Relaxed surfaces of Sr2ZnMoO6 (I4/m)

Miller indices refer to the conventional cell with roughly a = 5.6 Å, c = 8.0 Å. A slab's termination, or an adsorbate's site, needn't be the most stable one. Unless it was free, the lattice is the bulk crystal's, which may come from another functional.

A (001) slab (6 Mo, 36 O, 12 Sr and 6 Zn atoms), relaxed in r2SCAN+rVV10:
60
Lattice="7.8369 0 0 0 7.8369 0 0 0 27.4106" pbc="T T F"
O 4.275 0.026 7.804
O 7.48 3.893 7.804
Sr 5.878 1.959 8.193
Sr 5.878 5.878 8.171
Mo 3.749 0 9.562
O 1.958 0.079 9.559
O 1.961 3.84 9.559
Mo 0.169 3.918 9.562
O 5.805 3.974 9.705
O 0.02 5.803 9.68
O 3.898 5.953 9.68
O 5.951 7.782 9.705
O 4.019 1.882 9.759
O 7.737 2.036 9.759
Zn 0.037 0.001 9.851
Zn 3.882 3.918 9.851
O 0.012 3.947 11.533
O 3.907 7.808 11.533
Sr 5.878 5.878 11.648
Sr 1.959 1.959 11.69
Sr 5.878 1.959 11.664
Sr 1.959 5.878 11.699
O 3.794 3.932 11.813
O 0.125 7.823 11.813
O 5.981 0.333 13.705
O 0.331 1.885 13.705
O 3.587 2.033 13.705
O 5.775 3.586 13.705
Mo 3.902 3.927 13.705
Zn 7.826 3.921 13.705
O 2.002 4.27 13.705
O 4.269 5.793 13.705
O 7.486 5.962 13.705
O 1.917 7.486 13.705
Mo 0.017 7.828 13.705
Zn 3.929 7.834 13.705
O 3.794 3.932 15.598
O 0.125 7.823 15.598
Sr 1.959 1.959 15.721
Sr 5.878 1.959 15.747
Sr 1.959 5.878 15.712
Sr 5.878 5.878 15.763
O 0.012 3.947 15.878
O 3.907 7.808 15.878
Zn 0.037 0.001 17.56
Zn 3.882 3.918 17.56
O 4.019 1.882 17.652
O 7.737 2.036 17.652
O 5.805 3.974 17.706
O 0.02 5.803 17.731
O 3.898 5.953 17.731
O 5.951 7.782 17.706
Mo 3.749 0 17.849
Mo 0.169 3.918 17.849
O 1.958 0.079 17.851
O 1.961 3.84 17.851
Sr 5.878 1.959 19.217
Sr 5.878 5.878 19.24
O 4.275 0.026 19.607
O 7.48 3.893 19.607

A (001) slab (3 Mo, 18 O, 6 Sr and 3 Zn atoms), relaxed in r2SCAN+rVV10 with the first 10 atoms held:
30
Lattice="5.5415 0 0 0 5.5415 0 0 0 25.4931" pbc="T T F"
Zn 0 0 11.704
O 3.862 1.204 11.704
O 1.204 1.679 11.704
Mo 2.771 2.771 11.704
O 4.338 3.862 11.704
O 1.679 4.338 11.704
O 2.771 2.771 13.621
Sr 2.771 0 13.705
Sr 0 2.771 13.705
O 0 0 13.79
O 1.339 1.294 7.709
O 4.247 1.339 7.709
Zn 2.771 2.771 7.701
O 1.294 4.203 7.709
O 4.203 4.247 7.709
Mo 0 0 7.876
Sr 2.771 0 9.604
Sr 0 2.771 9.604
O 0 0 9.692
O 2.771 2.771 9.772
Mo 0 0 15.707
O 1.562 1.09 15.704
O 4.451 1.562 15.704
O 1.09 3.98 15.704
O 3.98 4.451 15.704
Zn 2.771 2.771 15.865
Sr 2.771 0 17.58
Sr 0 2.771 17.58
O 0 0 17.654
O 2.771 2.771 17.874

A (001) slab (10 Mo, 60 O, 20 Sr and 10 Zn atoms), relaxed in r2SCAN+rVV10 with the first 28 atoms held:
100
Lattice="7.8369 0 0 0 7.8369 0 0 0 35.4177" pbc="T T F"
O 0 0 15.623
O 3.918 3.918 15.623
Sr 1.959 1.959 15.707
Sr 5.878 1.959 15.707
Sr 1.959 5.878 15.707
Sr 5.878 5.878 15.707
O 3.918 0 15.791
O 0 3.918 15.791
Zn 0 0 17.709
Mo 3.918 0 17.709
O 2.038 0.336 17.709
O 4.255 1.88 17.709
O 7.501 2.038 17.709
O 1.88 3.582 17.709
Mo 0 3.918 17.709
Zn 3.918 3.918 17.709
O 5.957 4.255 17.709
O 0.336 5.799 17.709
O 3.582 5.957 17.709
O 5.799 7.501 17.709
O 3.918 0 19.626
O 0 3.918 19.626
Sr 1.959 1.959 19.711
Sr 5.878 1.959 19.711
Sr 1.959 5.878 19.711
Sr 5.878 5.878 19.711
O 0 0 19.795
O 3.918 3.918 19.795
O 4.285 0.021 7.795
O 7.47 3.897 7.795
Sr 5.878 1.959 8.197
Sr 5.878 5.878 8.182
Mo 3.73 0 9.541
O 1.944 0.073 9.496
O 1.974 3.845 9.496
Mo 0.188 3.919 9.541
O 5.81 3.968 9.723
O 0.017 5.797 9.686
O 3.901 5.959 9.686
O 5.945 7.788 9.723
O 4.009 1.876 9.753
O 7.746 2.042 9.753
Zn 3.885 3.92 9.863
Zn 0.033 7.835 9.863
O 0.077 3.942 11.527
O 3.842 7.813 11.527
Sr 5.878 1.959 11.645
Sr 1.959 1.959 11.683
Sr 1.959 5.878 11.726
Sr 5.878 5.878 11.653
O 3.763 3.933 11.818
O 0.155 7.823 11.818
O 5.969 0.325 13.646
O 5.786 3.594 13.646
Zn 7.833 3.92 13.643
Zn 3.922 7.836 13.643
O 0.324 1.884 13.703
O 3.594 2.034 13.703
Mo 3.907 3.92 13.725
O 4.254 5.797 13.697
O 7.501 5.959 13.697
Mo 0.011 7.836 13.725
O 2.021 4.253 13.76
O 1.898 7.502 13.76
O 0.324 1.884 21.714
O 3.594 2.034 21.714
Mo 3.907 3.92 21.692
O 2.021 4.253 21.658
O 4.254 5.797 21.721
O 7.501 5.959 21.721
O 1.898 7.502 21.658
Mo 0.011 7.836 21.692
O 5.969 0.325 21.771
O 5.786 3.594 21.771
Zn 7.833 3.92 21.775
Zn 3.922 7.836 21.775
O 3.763 3.933 23.6
O 0.155 7.823 23.6
Sr 1.959 1.959 23.735
Sr 1.959 5.878 23.692
Sr 5.878 1.959 23.773
Sr 5.878 5.878 23.764
O 0.077 3.942 23.891
O 3.842 7.813 23.891
Zn 3.885 3.92 25.554
Zn 0.033 7.835 25.554
O 4.009 1.876 25.665
O 7.746 2.042 25.665
O 5.81 3.968 25.695
O 0.017 5.797 25.732
O 3.901 5.959 25.732
O 5.945 7.788 25.695
Mo 3.73 0 25.876
O 1.944 0.073 25.922
O 1.974 3.845 25.922
Mo 0.188 3.919 25.876
Sr 5.878 1.959 27.221
Sr 5.878 5.878 27.236
O 4.285 0.021 27.623
O 7.47 3.897 27.623
